Relaxed surfaces of Ti2CdN (P63/mmc)

Miller indices refer to the conventional cell with roughly a = 3.0 Å, c = 14.4 Å. A slab's termination, or an adsorbate's site, needn't be the most stable one. Unless it was free, the lattice is the bulk crystal's, which may come from another functional.

A (10-10) slab (8 Cd, 8 N and 16 Ti atoms), relaxed in r2SCAN:
32
Lattice="3.0579 0 0 0 14.082 0 0 0 26.1757" pbc="T T F"
Cd 1.529 3.521 7.313
Ti 0 1.138 8.423
Ti 0 5.903 8.423
N 1.529 7.066 9.049
N 1.529 14.057 9.049
Ti 0 8.085 10.013
Ti 0 13.038 10.013
Cd 0 3.521 10.109
Cd 1.529 10.562 10.768
Ti 1.529 1.095 10.891
Ti 1.529 5.946 10.891
N 0 0 11.78
N 0 7.041 11.78
Ti 1.529 8.142 12.647
Ti 1.529 12.981 12.647
Cd 1.529 3.521 12.73
Cd 0 10.562 13.445
Ti 0 1.101 13.529
Ti 0 5.94 13.529
N 1.529 0 14.395
N 1.529 7.041 14.395
Ti 0 8.136 15.285
Ti 0 12.987 15.285
Cd 0 3.521 15.408
Cd 1.529 10.562 16.067
Ti 1.529 1.044 16.163
Ti 1.529 5.997 16.163
N 0 0.025 17.127
N 0 7.016 17.127
Ti 1.529 8.179 17.752
Ti 1.529 12.944 17.752
Cd 0 10.562 18.862

A (0001) slab (2 Cd, 2 N and 4 Ti atoms), relaxed in r2SCAN with the first 3 atoms held:
8
Lattice="3.0579 0 0 -1.529 2.6482 0 0 0 26.3506" pbc="T T F"
N 0 0 10.871
Ti 1.529 0.883 11.96
Cd 0 1.765 14.391
Cd 1.529 0.883 7.354
Ti 0 1.765 9.768
Ti 1.529 0.883 16.827
N 0 0 17.916
Ti 0 1.765 19.026

A (10-12) slab (10 Cd, 10 N and 20 Ti atoms), relaxed in r2SCAN:
40
Lattice="3.0579 0 0 0 15.0451 0 0 0 27.0341" pbc="T T F"
Ti 0 4.732 7.59
Cd 0 1.903 8.023
Ti 1.529 14.466 8.306
N 1.529 5.634 8.481
N 0 13.157 8.505
Cd 0 9.345 8.991
Ti 1.529 11.876 9.044
Ti 0 6.321 9.698
Ti 1.529 3.941 9.807
Ti 0 13.584 10.622
Cd 1.529 1.116 10.679
N 0 4.704 11.027
N 1.529 12.251 11.07
Cd 1.529 8.303 11.394
Ti 0 10.914 11.508
Ti 1.529 5.415 12.22
Ti 0 3.068 12.328
Ti 1.529 12.654 13.095
Cd 0 0.175 13.166
N 1.529 3.793 13.517
N 0 11.316 13.517
Cd 0 7.412 13.869
Ti 1.529 9.978 13.939
Ti 0 4.518 14.706
Ti 1.529 2.172 14.815
Ti 0 11.718 15.526
Cd 1.529 14.329 15.64
N 0 2.883 16.007
N 1.529 10.381 15.964
Cd 1.529 6.47 16.355
Ti 0 9.048 16.412
Ti 1.529 3.646 17.227
Ti 0 1.266 17.336
Ti 1.529 10.756 17.99
Cd 0 13.287 18.044
N 0 9.475 18.529
N 1.529 1.953 18.553
Ti 1.529 8.166 18.728
Cd 0 5.684 19.011
Ti 0 2.855 19.444

A (10-13) slab (20 Cd, 20 N and 40 Ti atoms), relaxed in r2SCAN:
80
Lattice="3.0579 0 0 0 32.3371 0 0 0 26.2324" pbc="T T F"
N 0 5.928 7.507
Cd 0 25.81 8.291
Ti 0 4.265 8.417
Ti 1.529 6.601 8.434
Cd 1.529 9.711 8.35
Ti 1.529 20.446 8.449
N 0 29.709 8.424
Ti 1.529 31.035 8.42
N 1.529 13.614 8.46
Ti 0 14.934 8.477
Cd 0 1.257 8.555
Cd 1.529 17.482 8.633
Ti 0 22.754 8.673
Ti 0 12.255 8.795
Ti 1.529 28.348 8.764
N 1.529 4.846 9.617
N 0 21.005 9.694
Cd 0 8.321 10.536
Ti 1.529 2.984 10.613
Ti 1.529 13.683 10.62
Cd 1.529 24.482 10.607
Ti 0 29.807 10.576
Ti 0 19.189 10.672
N 1.529 28.417 10.823
Ti 0 5.33 10.927
N 0 12.29 10.853
Cd 1.529 0.028 11.01
Ti 1.529 21.528 10.973
Ti 1.529 10.898 11.063
Cd 0 16.232 11.079
Ti 0 27.033 11.057
N 0 3.515 11.92
N 1.529 19.715 11.99
Ti 0 1.704 12.933
Cd 1.529 7.038 12.85
Ti 0 12.354 12.916
Cd 0 23.214 12.926
Ti 1.529 28.512 12.89
Ti 1.529 17.907 12.996
N 1.529 10.964 13.116
N 0 27.132 13.116
Ti 1.529 4.02 13.237
Ti 0 9.573 13.317
Ti 0 20.224 13.299
Ti 1.529 25.752 13.343
Cd 0 31.05 13.307
Cd 1.529 14.889 13.382
N 1.529 2.212 14.242
N 0 18.412 14.313
Cd 0 5.695 15.153
Ti 1.529 11.029 15.17
Cd 1.529 21.899 15.222
Ti 0 27.231 15.175
Ti 1.529 0.399 15.26
Ti 0 16.597 15.305
N 0 9.637 15.379
N 1.529 25.847 15.41
Ti 0 2.738 15.561
Ti 1.529 8.244 15.613
Ti 1.529 18.943 15.619
Cd 1.529 29.782 15.626
Cd 0 13.606 15.696
Ti 0 24.457 15.657
N 0 0.922 16.538
N 1.529 17.081 16.616
Ti 0 9.672 17.437
Ti 1.529 25.916 17.468
Cd 1.529 4.445 17.599
Ti 0 31.51 17.559
Cd 0 20.67 17.677
Ti 1.529 1.481 17.784
Ti 0 6.993 17.756
N 1.529 8.313 17.772
Ti 1.529 15.326 17.798
Ti 0 17.662 17.815
Ti 1.529 23.229 17.813
N 0 24.555 17.809
Cd 1.529 12.216 17.882
Cd 0 28.454 17.941
N 0 15.999 18.726

A (10-13) slab (10 Cd, 10 N and 20 Ti atoms), relaxed in r2SCAN with the first 16 atoms held:
40
Lattice="3.0579 0 0 1.529 16.1685 0 0 0 25.3129" pbc="T T F"
Cd 3.058 8.331 10.618
Ti 1.529 13.647 10.576
Ti 1.529 3.015 10.659
N 3.058 12.265 10.81
Cd 1.529 0.03 11.002
Ti 3.058 5.346 10.96
Ti 1.529 10.882 11.043
N 3.058 3.53 11.963
Cd 1.529 7.03 12.924
Ti 3.058 12.346 12.883
Ti 3.058 1.714 12.965
N 1.529 10.964 13.116
Ti 1.529 4.045 13.267
Ti 3.058 9.581 13.35
Cd 1.529 14.897 13.308
N 1.529 2.229 14.269
N 3.058 5.941 7.54
Cd 1.529 9.669 8.362
N 1.529 13.574 8.415
Ti 3.058 14.897 8.417
Ti 3.058 4.282 8.452
Ti 1.529 6.616 8.468
Cd 3.058 1.288 8.583
Ti 3.058 12.218 8.757
N 1.529 4.865 9.652
Cd 3.058 5.713 15.207
Ti 1.529 11.059 15.178
Ti 1.529 0.409 15.279
N 3.058 9.673 15.413
Ti 3.058 2.75 15.592
Cd 3.058 13.616 15.626
Ti 1.529 8.28 15.651
N 3.058 0.929 16.56
Ti 3.058 9.729 17.469
Cd 1.529 4.471 17.637
Ti 1.529 15.342 17.57
Ti 1.529 1.486 17.806
Ti 3.058 7.041 17.798
N 1.529 8.365 17.806
Cd 1.529 12.275 17.94

A (10-11) slab (8 Cd, 8 N and 16 Ti atoms), relaxed in r2SCAN with the first 13 atoms held:
32
Lattice="3.0579 0 0 1.529 14.3289 0 0 0 25.9624" pbc="T T F"
N 3.058 5.941 11.021
Cd 1.529 2.318 11.238
Ti 1.529 14.094 11.656
Ti 1.529 6.848 12.09
N 3.058 12.861 12.323
Ti 3.058 4.544 12.555
Ti 1.529 11.627 12.989
Cd 3.058 9.074 13.407
N 1.529 5.451 13.624
Cd 3.058 1.828 13.841
Ti 3.058 13.605 14.259
Ti 3.058 6.359 14.693
N 1.529 12.371 14.925
Ti 3.058 5.466 7.64
N 1.529 6.526 8.374
Cd 3.058 2.677 8.508
Ti 1.529 0.232 9.22
Ti 3.058 7.328 9.513
N 1.529 13.303 9.641
Ti 1.529 5.006 9.924
Ti 3.058 12.134 10.407
Cd 1.529 9.579 10.75
Ti 1.529 4.084 15.209
Ti 3.058 11.134 15.594
Cd 1.529 8.597 15.946
N 3.058 4.976 16.306
Cd 1.529 1.255 16.432
Ti 1.529 13.074 16.861
Ti 1.529 5.963 17.156
N 3.058 11.898 17.614
Ti 1.529 10.641 18.023
Cd 3.058 8.106 18.682

A (20-23) slab (18 Cd, 18 N and 36 Ti atoms), relaxed in r2SCAN with the first 26 atoms held:
72
Lattice="3.0579 0 0 1.529 29.2632 0 0 0 27.4209" pbc="T T F"
N 3.058 27.106 11.681
Ti 1.529 6.147 12.189
Cd 3.058 15.983 12.212
Ti 1.529 25.818 12.235
N 1.529 19.611 12.318
Ti 3.058 3.811 12.448
Ti 1.529 13.403 12.402
Cd 3.058 23.239 12.425
N 3.058 12.115 12.956
Cd 3.058 0.992 13.487
Ti 1.529 10.827 13.51
Ti 3.058 20.419 13.464
N 1.529 4.62 13.593
Cd 3.058 8.248 13.699
Ti 1.529 18.083 13.722
Ti 3.058 27.675 13.676
N 1.529 26.387 14.23
Ti 3.058 5.428 14.738
Cd 1.529 15.264 14.761
Ti 3.058 25.099 14.784
N 3.058 18.892 14.867
Ti 1.529 3.092 14.996
Ti 3.058 12.684 14.95
Cd 1.529 22.52 14.973
N 1.529 11.396 15.504
Ti 1.529 19.7 16.012
Ti 3.058 5.189 7.629
Cd 3.058 2.343 8.251
N 1.529 6.175 8.459
Ti 3.058 29.117 8.753
Ti 1.529 19.349 8.904
N 1.529 27.825 9.051
Cd 1.529 16.541 9.532
Ti 3.058 6.862 9.669
N 3.058 20.326 9.716
Ti 3.058 26.589 9.693
Ti 1.529 4.522 9.861
Cd 1.529 24.047 9.894
Ti 3.058 14.065 10.014
N 1.529 12.779 10.327
Ti 1.529 21.114 10.874
Cd 1.529 1.743 10.951
Ti 3.058 11.55 10.988
N 3.058 5.34 11.054
Cd 1.529 8.987 11.093
Ti 1.529 28.407 11.132
Ti 3.058 18.742 11.171
Cd 1.529 0.295 16.059
N 3.058 3.893 16.14
Ti 3.058 10.108 16.058
Cd 1.529 7.524 16.21
Ti 1.529 26.956 16.204
Ti 3.058 17.392 16.33
N 3.058 25.666 16.769
Ti 1.529 4.762 17.292
Cd 3.058 14.469 17.292
Ti 1.529 24.372 17.331
Ti 1.529 11.938 17.489
N 1.529 18.183 17.499
Cd 3.058 21.811 17.473
Ti 3.058 2.401 17.599
N 3.058 10.708 18.136
Ti 1.529 9.418 18.444
Ti 3.058 19.091 18.434
Cd 1.529 28.723 18.566
N 1.529 3.189 18.755
Ti 3.058 26.189 18.762
Cd 3.058 6.952 18.909
N 1.529 24.95 19.407
Ti 3.058 4.164 19.567
Ti 3.058 23.663 19.705
Cd 1.529 21.082 20.153

A (30-32) slab (24 Cd, 24 N and 48 Ti atoms), relaxed in r2SCAN with the first 40 atoms held:
96
Lattice="3.0579 0 0 0 42.5768 0 0 0 27.5359" pbc="T T F"
Cd 1.529 9.93 11.729
Cd 0 17.027 11.729
Ti 0 33.631 12.032
Ti 1.529 40.727 12.032
N 0 6.327 12.167
N 1.529 27.616 12.167
Ti 1.529 14.504 12.303
Ti 0 21.6 12.303
Cd 1.529 2.724 12.605
Cd 0 38.205 12.605
Ti 1.529 19.329 12.908
Ti 0 26.425 12.908
N 0 13.314 13.043
N 1.529 34.602 13.043
Ti 0 0.202 13.179
Ti 1.529 7.298 13.179
Cd 1.529 23.903 13.481
Cd 0 30.999 13.481
Ti 0 5.027 13.784
Ti 1.529 12.123 13.784
N 0 20.3 13.919
N 1.529 41.589 13.919
Ti 1.529 28.477 14.055
Ti 0 35.573 14.055
Cd 0 9.601 14.357
Cd 1.529 16.697 14.357
Ti 1.529 33.302 14.66
Ti 0 40.398 14.66
N 1.529 5.998 14.795
N 0 27.286 14.795
Ti 0 14.175 14.931
Ti 1.529 21.271 14.931
Cd 0 2.395 15.233
Cd 1.529 37.876 15.233
Ti 0 19 15.535
Ti 1.529 26.096 15.535
N 1.529 12.984 15.671
N 0 34.273 15.671
Ti 0 6.969 15.806
Ti 1.529 42.45 15.806
Cd 1.529 3.419 7.298
Ti 0 0.901 8.098
Cd 0 31.648 8.155
N 1.529 42.247 8.581
Ti 0 5.657 8.696
Cd 1.529 17.356 9.032
Ti 1.529 29.159 8.969
Ti 0 41.117 9.403
N 1.529 6.728 9.471
N 0 27.928 9.454
Ti 1.529 33.879 9.55
Ti 0 14.826 9.841
Cd 0 3.062 10.041
Cd 1.529 38.63 9.979
N 1.529 13.601 10.335
Ti 1.529 26.801 10.276
N 0 34.916 10.339
Ti 0 19.62 10.436
Ti 1.529 0.547 10.555
Ti 0 7.606 10.566
Cd 0 24.326 10.858
Cd 1.529 31.322 10.918
Ti 1.529 5.364 11.144
Ti 0 12.478 11.176
N 1.529 20.644 11.243
N 0 41.932 11.297
Ti 0 28.811 11.426
Ti 1.529 35.871 11.379
Cd 0 23.555 16.075
Cd 1.529 30.656 16.168
Ti 1.529 4.726 16.397
Ti 0 11.79 16.418
N 1.529 19.974 16.533
N 0 41.323 16.628
Ti 0 28.125 16.665
Ti 1.529 35.273 16.709
Cd 1.529 9.276 16.921
Cd 0 16.347 17.046
Ti 1.529 40.089 17.118
Ti 0 32.982 17.263
N 0 5.61 17.488
Ti 1.529 13.813 17.546
N 1.529 27.002 17.499
Ti 0 20.968 17.581
Ti 0 25.767 17.986
Cd 0 37.687 17.98
Ti 1.529 18.68 18.13
Ti 1.529 6.684 18.261
N 0 12.685 18.382
N 1.529 33.852 18.351
Cd 1.529 23.374 18.842
Ti 1.529 11.453 18.863
Ti 0 34.956 19.015
N 0 19.546 19.221
Cd 0 8.929 19.66
Ti 1.529 20.648 19.886
